Relaxed surfaces of Ca2SnS4 (Cmmm)

Miller indices refer to the conventional cell with roughly a = 8.1 Å, b = 11.3 Å, c = 3.9 Å. A slab's termination, or an adsorbate's site, needn't be the most stable one. Unless it was free, the lattice is the bulk crystal's, which may come from another functional.

A (201) slab (8 Ca, 16 S and 4 Sn atoms), relaxed in r2SCAN+rVV10:
28
Lattice="7.9142 0 0 -0.0607 7.914 0 0 0 23.7125" pbc="T T F"
S 6.68 3.225 7.624
S 3.174 6.705 7.624
S 6.7 6.751 7.629
Ca 5.027 0.973 7.706
Ca 0.935 5.034 7.706
S 3.116 3.14 7.905
Sn 5.002 5.04 8.096
Ca 6.983 3.026 10.437
Ca 2.973 7.006 10.437
S 4.845 1.223 10.47
Sn 2.993 3.016 10.486
S 1.186 4.854 10.47
S 1.177 1.186 10.608
S 4.841 4.879 10.581
S 2.958 2.981 13.104
S 7.148 7.203 13.132
Sn 1.142 1.151 13.226
S 7.205 2.945 13.242
S 2.889 7.228 13.242
Ca 5.067 1.141 13.275
Ca 1.102 5.075 13.275
Sn 6.987 7.041 15.617
S 1.02 1.027 15.807
Ca 7.023 3.194 16.006
Ca 3.141 7.048 16.006
S 5.37 0.943 16.089
S 5.29 5.33 16.084
S 0.902 5.377 16.089

A (010) slab (12 Ca, 24 S and 6 Sn atoms), relaxed in r2SCAN+rVV10:
42
Lattice="3.8356 0 0 0 16.1817 0 0 0 31.8729" pbc="T T F"
S 0 2.383 7.46
S 0 5.772 7.498
Sn 1.918 4.074 7.838
S 1.918 12.129 9.969
Ca 0 1.949 10.282
S 1.918 4.045 10.32
Ca 0 6.14 10.332
Ca 0 10.277 10.409
Ca 0 13.991 10.363
S 1.918 8.163 10.543
S 1.918 16.106 10.488
S 0 1.73 13.077
S 0 6.359 13.13
Sn 1.918 8.132 13.145
S 0 14.374 13.125
Sn 1.918 16.139 13.092
S 0 9.897 13.177
S 1.918 8.094 15.737
S 1.918 16.178 15.679
Ca 0 2.021 15.883
Ca 0 6.068 15.936
Ca 0 14.159 15.936
Ca 0 10.115 15.99
S 1.918 4.042 16.136
S 1.918 12.14 16.194
S 0 2.239 18.696
Sn 1.918 4.004 18.728
S 0 5.777 18.743
S 0 13.944 18.748
S 0 10.406 18.796
Sn 1.918 12.179 18.781
S 1.918 3.973 21.33
S 1.918 12.212 21.385
Ca 0 1.859 21.463
Ca 0 5.996 21.541
Ca 0 14.327 21.51
S 1.918 8.091 21.553
Ca 0 10.188 21.591
S 1.918 0.007 21.904
Sn 1.918 8.062 24.035
S 0 6.364 24.375
S 0 9.753 24.413
